Relaxed structures from a DFT study of Bi on Si's site at the extrinsic stacking fault on (111) in Si (Fd-3m)

They can include metastable forms, forms that only their symmetry keeps from distorting, and reference structures, such as a clean host or a free molecule. Many lattices were held, and may come from another functional. Learned potentials proposed many of the starting structures, and made any amorphous part.

A periodic cell with the fault and a point defect at one site (1 Bi and 239 Si atoms), relaxed in r2SCAN:
240
Lattice="11.54 -6.6626 0 0 13.3252 0 0 0 31.4439" pbc="T T T"
Si 3.847 -0.259 2.246
Si 1.7 3.461 2.246
Si 5.994 3.461 2.246
Si 9.588 -3.321 2.332
Si 7.696 -0.001 2.331
Si 11.517 0.02 2.332
Si 9.646 3.342 2.332
Si 3.847 6.666 2.331
Si 7.717 6.682 2.332
Si 11.538 6.662 2.331
Si 1.918 9.965 2.332
Si 5.776 9.964 2.332
Si 7.694 -4.442 3.129
Si 11.481 -4.449 3.132
Si 5.807 -1.158 3.132
Si 9.615 -1.109 3.127
Bi 3.847 2.221 3.122
Si 7.753 2.213 3.132
Si 1.901 5.608 3.132
Si 5.793 5.608 3.132
Si 9.619 5.554 3.127
Si 0 8.884 3.129
Si 3.847 8.881 3.127
Si 1.887 12.168 3.132
Si 7.694 -4.442 5.485
Si 11.534 -4.436 5.488
Si 5.768 -1.118 5.488
Si 9.612 -1.107 5.483
Si 7.7 2.227 5.488
Si 1.916 5.555 5.488
Si 5.778 5.555 5.488
Si 9.622 5.555 5.483
Si 0 8.884 5.485
Si 3.847 8.878 5.483
Si 1.926 12.207 5.488
Si 3.847 2.221 5.754
Si 9.615 -5.552 6.273
Si 7.695 -2.223 6.273
Si 11.534 -2.217 6.274
Si 1.885 1.088 6.314
Si 5.809 1.088 6.314
Si 9.619 1.111 6.273
Si 7.7 4.446 6.274
Si 3.847 4.487 6.314
Si 1.923 7.775 6.273
Si 5.771 7.775 6.273
Si -0.001 11.103 6.273
Si 3.847 11.097 6.274
Si 9.615 -5.552 8.629
Si 7.695 -2.222 8.629
Si 11.538 -2.219 8.629
Si 9.619 1.11 8.629
Si 7.696 4.443 8.629
Si 1.923 7.775 8.629
Si 5.771 7.775 8.629
Si -0.001 11.103 8.629
Si 3.847 11.102 8.629
Si 1.907 1.101 8.661
Si 5.787 1.101 8.66
Si 3.847 4.461 8.661
Si 5.771 -3.331 9.412
Si 9.617 -3.332 9.412
Si 3.847 -0.004 9.415
Si 7.708 -0.008 9.43
Si 1.92 3.333 9.415
Si 5.774 3.333 9.415
Si 9.617 3.331 9.412
Si 0.001 6.663 9.412
Si 3.847 6.68 9.43
Si 7.693 6.663 9.412
Si 11.526 6.654 9.43
Si 1.923 9.994 9.412
Si 5.771 -3.331 11.765
Si 9.617 -3.332 11.765
Si 3.847 -0.002 11.768
Si 7.7 -0.004 11.777
Si 1.922 3.332 11.768
Si 5.772 3.332 11.768
Si 9.617 3.331 11.765
Si 0.001 6.663 11.765
Si 3.847 6.67 11.777
Si 7.693 6.663 11.765
Si 11.534 6.659 11.777
Si 1.923 9.994 11.765
Si 7.694 -4.442 12.552
Si 11.539 -4.443 12.553
Si 5.772 -1.111 12.553
Si 9.622 -1.113 12.558
Si 3.847 2.221 12.55
Si 7.695 2.22 12.553
Si 9.612 5.549 12.558
Si 1.923 5.554 12.553
Si 5.77 5.554 12.553
Si 0 8.883 12.552
Si 3.847 8.889 12.558
Si 1.922 12.214 12.553
Si 7.693 -4.442 14.925
Si 1.923 -1.111 14.925
Si 5.77 -1.111 14.925
Si 9.619 -1.112 14.928
Si 0 2.221 14.925
Si 3.847 2.221 14.923
Si 7.694 2.221 14.925
Si 1.923 5.552 14.925
Si 5.77 5.552 14.925
Si 9.614 5.551 14.928
Si 0 8.883 14.925
Si 3.847 8.886 14.929
Si 5.771 -3.331 15.712
Si 9.617 -3.333 15.712
Si -0.001 -0.001 15.71
Si 3.847 0 15.71
Si 7.694 -0.001 15.71
Si 1.923 3.331 15.71
Si 5.77 3.331 15.71
Si 9.617 3.33 15.712
Si 0.001 6.663 15.712
Si 3.847 6.663 15.71
Si 7.692 6.663 15.712
Si 1.923 9.994 15.712
Si 5.77 -3.331 18.062
Si 9.617 -3.332 18.062
Si 0 0 18.061
Si 3.847 0 18.06
Si 7.693 0 18.061
Si 1.923 3.331 18.06
Si 5.77 3.331 18.06
Si 9.617 3.331 18.062
Si 0.001 6.663 18.062
Si 3.847 6.662 18.061
Si 7.693 6.663 18.062
Si 1.923 9.994 18.062
Si 9.617 -5.553 18.847
Si 3.847 -2.221 18.847
Si 7.694 -2.221 18.847
Si 1.924 1.111 18.845
Si 5.77 1.111 18.845
Si 9.617 1.11 18.847
Si 0 4.441 18.846
Si 3.847 4.441 18.845
Si 7.693 4.441 18.847
Si 1.924 7.773 18.847
Si 5.77 7.773 18.847
Si 0 11.104 18.847
Si 9.617 -5.552 21.218
Si 3.847 -2.221 21.219
Si 7.693 -2.221 21.219
Si 1.924 1.111 21.217
Si 5.769 1.111 21.217
Si 9.617 1.11 21.218
Si 0 4.441 21.219
Si 3.847 4.44 21.217
Si 7.693 4.442 21.219
Si 1.923 7.773 21.218
Si 5.77 7.773 21.218
Si 0 11.104 21.218
Si 5.77 -3.331 22.005
Si 9.617 -3.332 22.005
Si 0.001 0.001 22.001
Si 3.847 0.001 22.006
Si 7.692 0.001 22.002
Si 1.924 3.331 22.006
Si 5.77 3.331 22.006
Si 9.617 3.331 22.005
Si 0 6.663 22.005
Si 3.847 6.661 22.001
Si 7.693 6.663 22.005
Si 1.923 9.994 22.005
Si 5.77 -3.332 24.357
Si 9.616 -3.331 24.357
Si 0.003 0.001 24.352
Si 3.847 0 24.358
Si 7.691 0.001 24.352
Si 1.924 3.331 24.358
Si 5.77 3.331 24.358
Si 9.617 3.331 24.357
Si -0.001 6.663 24.357
Si 3.847 6.659 24.352
Si 7.694 6.663 24.357
Si 1.923 9.993 24.357
Si 7.693 -4.442 25.14
Si 1.923 -1.11 25.138
Si 5.77 -1.11 25.139
Si 9.612 -1.108 25.133
Si 0 2.22 25.138
Si 3.847 2.221 25.142
Si 7.693 2.221 25.139
Si 1.924 5.552 25.138
Si 5.77 5.552 25.138
Si 9.621 5.555 25.133
Si 0 8.883 25.14
Si 3.847 8.878 25.133
Si 7.693 -4.442 27.495
Si 11.539 -4.441 27.492
Si 5.77 -1.112 27.492
Si 9.607 -1.105 27.484
Si 3.847 2.221 27.498
Si 7.695 2.222 27.492
Si 1.922 5.553 27.492
Si 5.771 5.553 27.492
Si 9.626 5.557 27.484
Si 0 8.883 27.495
Si 3.847 8.873 27.484
Si 1.923 12.213 27.492
Si 9.617 -5.551 28.277
Si 7.692 -2.221 28.277
Si 11.529 -2.214 28.257
Si 1.922 1.11 28.277
Si 5.771 1.11 28.278
Si 9.616 1.112 28.277
Si 3.847 4.443 28.277
Si 7.705 4.448 28.257
Si 1.923 7.772 28.277
Si 5.771 7.772 28.277
Si 0.002 11.104 28.277
Si 3.847 11.091 28.257
Si 9.616 -5.55 30.632
Si 7.692 -2.223 30.632
Si 11.517 -2.207 30.606
Si 1.916 1.106 30.633
Si 5.778 1.106 30.633
Si 9.618 1.113 30.632
Si 3.847 4.45 30.633
Si 7.716 4.455 30.606
Si 1.921 7.773 30.632
Si 5.773 7.773 30.632
Si 0.002 11.102 30.632
Si 3.847 11.078 30.606
Si 9.614 -3.331 31.419
Si 3.847 -0.028 31.366
Si 7.7 -0.003 31.419
Si 11.538 0.003 31.419
Si 1.9 3.345 31.366
Si 5.794 3.345 31.366
Si 9.62 3.332 31.419
Si 3.847 6.67 31.42
Si 7.696 6.665 31.419
Si 11.534 6.659 31.42
Si 1.922 9.991 31.419
Si 5.771 9.991 31.419

A periodic cell with the fault and a point defect at one site (1 Bi and 239 Si atoms), relaxed in r2SCAN:
240
Lattice="11.54 -6.6626 0 0 13.3252 0 0 0 31.4439" pbc="T T T"
Si 5.765 -3.328 2.343
Si 9.609 -3.329 2.348
Si 3.853 0.006 2.348
Si 7.694 0 2.346
Si 1.932 3.334 2.348
Si 5.776 3.334 2.343
Si 9.619 3.323 2.348
Si 0 6.657 2.343
Si 3.847 6.663 2.346
Si 7.688 6.668 2.348
Si 1.922 9.986 2.348
Si 0.001 0 2.616
Si 7.687 -4.438 3.134
Si 5.772 -1.111 3.133
Si 9.616 -1.109 3.133
Si 3.854 2.225 3.134
Si 7.693 2.219 3.133
Si 1.925 5.554 3.133
Si 5.769 5.552 3.133
Si 0 8.876 3.134
Si 3.848 8.882 3.133
Si 1.963 -1.133 3.174
Si 0 2.266 3.174
Si 9.578 5.53 3.174
Si 7.691 -4.44 5.489
Si 1.94 -1.12 5.521
Si 5.772 -1.111 5.489
Si 9.616 -1.109 5.489
Si 0 2.24 5.521
Si 3.849 2.222 5.489
Si 7.693 2.22 5.489
Si 9.601 5.543 5.521
Si 1.924 5.554 5.489
Si 5.769 5.552 5.489
Si 0 8.881 5.489
Si 3.848 8.882 5.489
Si 9.613 -5.55 6.276
Si 3.862 -2.229 6.292
Si 7.694 -2.22 6.272
Si 1.927 1.113 6.276
Si 5.771 1.11 6.272
Si 9.616 1.111 6.272
Si 3.846 4.442 6.272
Si 7.679 4.433 6.292
Si 0 4.459 6.292
Si 1.924 7.773 6.272
Si 5.77 7.772 6.272
Si 0 11.1 6.275
Si 9.615 -5.551 8.63
Si 3.853 -2.225 8.641
Si 7.694 -2.221 8.627
Si 1.925 1.111 8.63
Si 5.77 1.11 8.627
Si 9.616 1.111 8.627
Si 0 4.449 8.641
Si 3.846 4.442 8.628
Si 7.687 4.438 8.641
Si 1.924 7.773 8.627
Si 5.77 7.773 8.628
Si 0 11.103 8.63
Si 5.775 -3.334 9.417
Si 9.616 -3.33 9.412
Si 0 0 9.409
Si 3.848 0 9.412
Si 7.693 0 9.41
Si 1.924 3.333 9.412
Si 5.765 3.328 9.417
Si 9.616 3.33 9.412
Si 0 6.668 9.417
Si 3.847 6.663 9.41
Si 7.692 6.662 9.412
Si 1.924 9.993 9.412
Si 5.773 -3.333 11.767
Si 9.616 -3.331 11.764
Si 0 0 11.762
Si 3.847 0 11.764
Si 7.693 0 11.763
Si 1.924 3.332 11.764
Si 5.767 3.33 11.767
Si 9.617 3.331 11.764
Si 0 6.666 11.767
Si 3.847 6.663 11.763
Si 7.693 6.663 11.764
Si 1.923 9.993 11.764
Si 1.924 -1.111 12.548
Si 5.771 -1.111 12.549
Si 9.617 -1.11 12.549
Si 0 2.221 12.548
Si 7.693 2.221 12.549
Si 1.923 5.553 12.549
Si 5.769 5.552 12.549
Si 9.617 5.552 12.548
Si 3.847 8.883 12.549
Si 7.695 -4.443 12.552
Si 3.845 2.22 12.552
Si 0 8.885 12.552
Si 7.694 -4.442 14.923
Si 1.923 -1.11 14.921
Si 5.77 -1.111 14.922
Si 9.617 -1.111 14.922
Si 0 2.221 14.921
Si 3.846 2.22 14.923
Si 7.693 2.221 14.922
Si 1.923 5.552 14.922
Si 5.77 5.552 14.922
Si 9.617 5.552 14.921
Si 0 8.884 14.923
Si 3.847 8.883 14.922
Si 5.77 -3.332 15.707
Si 9.617 -3.332 15.707
Si 0 0 15.707
Si 3.846 0 15.707
Si 7.693 0 15.707
Si 1.923 3.331 15.707
Si 5.77 3.331 15.707
Si 9.617 3.331 15.707
Si 0 6.663 15.707
Si 3.847 6.663 15.707
Si 7.694 6.662 15.707
Si 1.923 9.994 15.707
Si 5.77 -3.331 18.057
Si 9.617 -3.332 18.057
Si 0 0 18.058
Si 3.846 0 18.057
Si 7.693 0 18.057
Si 1.924 3.331 18.057
Si 5.77 3.331 18.057
Si 9.617 3.331 18.057
Si 0 6.662 18.057
Si 3.847 6.663 18.057
Si 7.694 6.663 18.057
Si 1.923 9.994 18.057
Si 9.617 -5.552 18.843
Si 3.846 -2.22 18.84
Si 7.694 -2.221 18.842
Si 1.923 1.11 18.843
Si 5.77 1.11 18.842
Si 9.616 1.11 18.842
Si 0 4.44 18.84
Si 3.847 4.442 18.842
Si 7.695 4.442 18.84
Si 1.924 7.773 18.842
Si 5.77 7.773 18.842
Si 0 11.105 18.843
Si 9.617 -5.552 21.216
Si 3.844 -2.219 21.21
Si 7.693 -2.22 21.215
Si 1.923 1.11 21.216
Si 5.771 1.111 21.215
Si 9.617 1.11 21.215
Si 0 4.439 21.21
Si 3.847 4.442 21.215
Si 7.696 4.443 21.21
Si 1.924 7.773 21.215
Si 5.77 7.773 21.215
Si 0 11.105 21.216
Si 5.766 -3.329 21.995
Si 9.617 -3.331 22
Si 0 0 22.004
Si 3.847 0 22.001
Si 7.693 0 22.001
Si 1.923 3.332 22.001
Si 5.774 3.334 21.995
Si 9.617 3.332 22.001
Si 0 6.658 21.995
Si 3.847 6.663 22.001
Si 7.694 6.662 22
Si 1.924 9.994 22.001
Si 5.761 -3.326 24.344
Si 5.779 3.337 24.344
Si 0 6.652 24.344
Si 9.615 -3.33 24.352
Si 0 0 24.358
Si 3.848 0.001 24.353
Si 7.693 0 24.354
Si 1.925 3.332 24.353
Si 9.617 3.33 24.353
Si 3.847 6.663 24.354
Si 7.692 6.664 24.352
Si 1.923 9.993 24.353
Si 7.682 -4.435 25.117
Si 1.925 -1.111 25.137
Si 5.769 -1.109 25.137
Si 9.616 -1.111 25.137
Si 0 2.222 25.137
Si 3.858 2.228 25.117
Si 7.695 2.221 25.137
Si 1.924 5.551 25.137
Si 5.771 5.554 25.137
Si 9.616 5.552 25.137
Si 0 8.871 25.117
Si 3.845 8.884 25.137
Si 7.671 -4.428 27.466
Si 1.931 -1.114 27.493
Si 5.771 -1.108 27.492
Si 9.614 -1.11 27.492
Si 0 2.23 27.493
Si 3.869 2.234 27.466
Si 7.695 2.219 27.492
Si 9.609 5.548 27.493
Si 1.926 5.552 27.492
Si 5.769 5.555 27.492
Si 0 8.858 27.466
Si 3.846 8.881 27.492
Si 9.593 -5.538 28.227
Si 1.947 1.125 28.226
Si 0 11.077 28.226
Si 3.853 -2.224 28.279
Si 7.691 -2.218 28.279
Si 5.774 1.111 28.279
Si 9.616 1.108 28.279
Si 0 4.449 28.279
Si 3.849 4.444 28.279
Si 7.688 4.439 28.279
Si 1.925 7.77 28.279
Si 5.767 7.774 28.279
Si 2.147 1.24 30.55
Si 0 10.846 30.549
Si 9.393 -5.423 30.55
Si 3.85 -2.222 30.634
Si 7.671 -2.201 30.635
Si 5.799 1.121 30.635
Si 9.611 1.081 30.635
Si 0 4.445 30.634
Si 7.691 4.441 30.634
Si 3.87 4.462 30.635
Si 1.929 7.743 30.635
Si 5.742 7.783 30.635
Si 5.768 -3.33 31.431
Si 9.594 -3.276 31.436
Bi 0.001 0 31.427
Si 3.907 -0.008 31.436
Si 7.694 0 31.433
Si 5.773 3.333 31.431
Si 9.58 3.284 31.436
Si 1.946 3.387 31.436
Si 0 6.66 31.431
Si 3.847 6.663 31.433
Si 7.634 6.655 31.436
Si 1.96 9.947 31.436
